Relaxed surfaces of MoTi7N8 (Fm-3m)

Miller indices refer to the conventional cell with roughly a = 8.5 Å. A slab's termination, or an adsorbate's site, needn't be the most stable one. Unless it was free, the lattice is the bulk crystal's, which may come from another functional.

A (100) slab (2 Mo, 16 N and 14 Ti atoms), relaxed in r2SCAN with the first 16 atoms held:
32
Lattice="5.9989 0 0 0 5.9989 0 0 0 21.1067" pbc="T T F"
N 1.47 1.47 6.046
N 4.529 1.47 6.046
N 1.47 4.529 6.046
N 4.529 4.529 6.046
Ti 0 0 6.181
Ti 2.999 0 6.224
Ti 0 2.999 6.224
Mo 2.999 2.999 6.257
N 0 0 8.177
N 2.999 0 8.221
Ti 1.5 1.5 8.221
Ti 4.499 1.5 8.221
N 0 2.999 8.221
Ti 1.5 4.499 8.221
Ti 4.499 4.499 8.221
N 2.999 2.999 8.265
Ti 2.999 0 10.292
Ti 0 2.999 10.292
Ti 2.999 2.999 10.29
N 1.521 1.521 10.366
N 4.478 1.521 10.366
N 1.521 4.478 10.366
N 4.478 4.478 10.366
Mo 0 0 10.526
Ti 1.465 1.465 12.35
Ti 4.533 1.465 12.35
Ti 1.465 4.533 12.35
Ti 4.533 4.533 12.35
N 2.999 2.999 12.428
N 2.999 0 12.479
N 0 2.999 12.479
N 0 0 12.732

A (100) slab with CO added as an adsorbate (1 C, 2 Mo, 16 N, 1 O and 14 Ti atoms), relaxed in r2SCAN with the first 16 atoms held:
34
Lattice="5.9989 0 0 0 5.9989 0 0 0 21.1067" pbc="T T F"
N 0 0 5.986
N 2.999 0 6.127
N 0 2.999 6.127
N 2.999 2.999 6.161
Ti 1.472 1.472 6.277
Ti 4.527 1.472 6.277
Ti 1.472 4.527 6.277
Ti 4.527 4.527 6.277
Mo 0 0 8.265
Ti 2.999 0 8.265
N 1.531 1.531 8.265
N 4.468 1.531 8.265
Ti 0 2.999 8.265
Ti 2.999 2.999 8.265
N 1.531 4.468 8.265
N 4.468 4.468 8.265
N 2.999 2.999 10.337
N 0 0 10.437
N 2.999 0 10.431
Ti 1.54 1.54 10.395
Ti 4.459 1.54 10.395
N 0 2.999 10.431
Ti 1.54 4.459 10.396
Ti 4.459 4.459 10.396
Ti 0 0.001 12.398
Ti 2.999 0.001 12.409
Ti 0 2.999 12.409
N 1.447 1.447 12.518
N 4.552 1.447 12.518
N 1.447 4.553 12.518
N 4.552 4.553 12.518
Mo 3 3.001 12.618
C 3 3.005 14.578
O 3.003 3.01 15.736

A (100) slab (2 Mo, 16 N and 14 Ti atoms), relaxed in r2SCAN with the first 16 atoms held:
32
Lattice="5.9989 0 0 0 5.9989 0 0 0 21.1067" pbc="T T F"
N 0 0 5.986
N 2.999 0 6.127
N 0 2.999 6.127
N 2.999 2.999 6.161
Ti 1.472 1.472 6.277
Ti 4.527 1.472 6.277
Ti 1.472 4.527 6.277
Ti 4.527 4.527 6.277
Mo 0 0 8.265
Ti 2.999 0 8.265
N 1.531 1.531 8.265
N 4.468 1.531 8.265
Ti 0 2.999 8.265
Ti 2.999 2.999 8.265
N 1.531 4.468 8.265
N 4.468 4.468 8.265
N 2.999 3 10.302
N 2.999 0 10.424
Ti 1.528 1.528 10.414
Ti 4.471 1.528 10.414
N 0 2.999 10.424
Ti 1.528 4.471 10.415
Ti 4.471 4.471 10.415
N 0 0 10.45
Ti 0 0 12.431
Ti 2.999 0 12.409
Ti 0 2.999 12.409
Mo 3 3 12.354
N 1.47 1.47 12.581
N 4.529 1.47 12.58
N 1.469 4.53 12.582
N 4.53 4.529 12.581
